Relaxed crystal structures

MgZn2(AsO4)2 (P21/c), relaxed in r2SCAN:
{"group": "P2_1/c", "cell": {"a": 5.296, "b": 8.401, "c": 8.871, "beta": 119.76}, "sites": [["Mg", "2a", 0, 0, 0], ["Zn", "4e", 0.0175, 0.1388, 0.6127], ["As", "4e", 0.3536, 0.6939, 0.3062], ["O", "4e", 0.1762, 0.6278, 0.7436], ["O", "4e", 0.2132, 0.5668, 0.1357], ["O", "4e", 0.2753, 0.6365, 0.4595], ["O", "4e", 0.2847, 0.1982, 0.1155]]}

Na2Zn3F8 (C2/m), relaxed in r2SCAN:
{"group": "C2/m", "cell": {"a": 11.067, "b": 6.196, "c": 5.209, "beta": 110.38}, "sites": [["Na", "4i", 0.277, 0, 0.8441], ["Zn", "2a", 0, 0, 0], ["Zn", "4h", 0, 0.2622, 0.5], ["F", "4i", 0.1023, 0, 0.4154], ["F", "4i", 0.3926, 0, 0.5638], ["F", "8j", 0.1085, 0.2221, 0.8969]]}

Ba2Zn(PO4)2 (C2/m), relaxed in r2SCAN:
{"group": "C2/m", "cell": {"a": 12.203, "b": 5.199, "c": 6.877, "beta": 105.4}, "sites": [["Ba", "4i", 0.3258, 0, 0.2862], ["Zn", "2a", 0, 0, 0], ["P", "4i", 0.3644, 0, 0.798], ["O", "4i", 0.2438, 0, 0.654], ["O", "4i", 0.453, 0, 0.6788], ["O", "8j", 0.1249, 0.2583, 0.0638]]}

Ba2Zn(PO4)2 (P21/c), relaxed in r2SCAN:
{"group": "P2_1/c", "cell": {"a": 7.721, "b": 5.465, "c": 9.393, "beta": 90.31}, "sites": [["Zn", "2a", 0, 0, 0], ["Ba", "4e", 0.2825, 0.9795, 0.6451], ["P", "4e", 0.2048, 1.0283, 0.319], ["O", "4e", 0.1899, 1.032, 0.1543], ["O", "4e", 0.0672, 0.1948, 0.3868], ["O", "4e", 0.1859, 0.7661, 0.3784], ["O", "4e", 0.385, 0.1295, 0.3581]]}

Zn3P2S8 (P-4n2), relaxed in r2SCAN:
{"group": "P-4n2", "cell": {"a": 7.833, "c": 9.096}, "sites": [["Zn", "2a", 0, 0, 0], ["Zn", "4h", 0, 0.5, 0.0154], ["P", "4f", 0.2423, 0.2577, 0.25], ["S", "8i", 0.0235, 0.7485, 0.8622], ["S", "8i", 0.0312, 0.237, 0.3749]]}

Zn3P2S8 (I-4m2), relaxed in r2SCAN:
{"group": "I-4m2", "cell": {"a": 7.056, "c": 11.839}, "sites": [["Zn", "2a", 0, 0, 0], ["Zn", "2b", 0, 0, 0.5], ["Zn", "2c", 0, 0.5, 0.25], ["P", "4f", 0, 0.5, 0.5176], ["S", "8i", 0.2712, 0, 0.1182], ["S", "8i", 0.2807, 0, 0.6036]]}

Zn3P2S8 (C2), relaxed in r2SCAN:
{"group": "C2", "cell": {"a": 10.047, "b": 9.89, "c": 7.588, "beta": 129.34}, "sites": [["Zn", "2a", 0, 0, 0], ["Zn", "2a", 0, 0.4766, 0], ["Zn", "2b", 0, 0.2696, 0.5], ["P", "4c", 0.2289, 0.7301, 0.9661], ["S", "4c", 0.0201, 0.6126, 0.7619], ["S", "4c", 0.0462, 0.1231, 0.7836], ["S", "4c", 0.2269, 0.8414, 0.2043], ["S", "4c", 0.2489, 0.8418, 0.7631]]}

Ca2Zn(PO4)2 (C2/m), relaxed in r2SCAN:
{"group": "C2/m", "cell": {"a": 11.127, "b": 5.097, "c": 6.262, "beta": 108.73}, "sites": [["Ca", "4i", 0.3326, 0, 0.2768], ["Zn", "2a", 0, 0, 0], ["P", "4i", 0.346, 0, 0.7783], ["O", "4i", 0.2122, 0, 0.6088], ["O", "4i", 0.4472, 0, 0.6629], ["O", "8j", 0.1401, 0.2566, 0.0648]]}

Ca2Zn(PO4)2 (P-1), relaxed in r2SCAN:
{"group": "P-1", "cell": {"a": 6.155, "b": 6.096, "c": 6.294, "alpha": 105.33, "beta": 109.13, "gamma": 49.19}, "sites": [["Zn", "1a", 0, 0, 0], ["Ca", "2i", 0.3614, 0.3063, 0.2779], ["P", "2i", 0.3459, 0.3463, 0.7773], ["O", "2i", 0.2314, 0.1945, 0.6081], ["O", "2i", 0.4532, 0.4417, 0.6634], ["O", "2i", 0.8942, 0.3974, 0.0907], ["O", "2i", 0.3939, 0.8745, 0.0432]]}
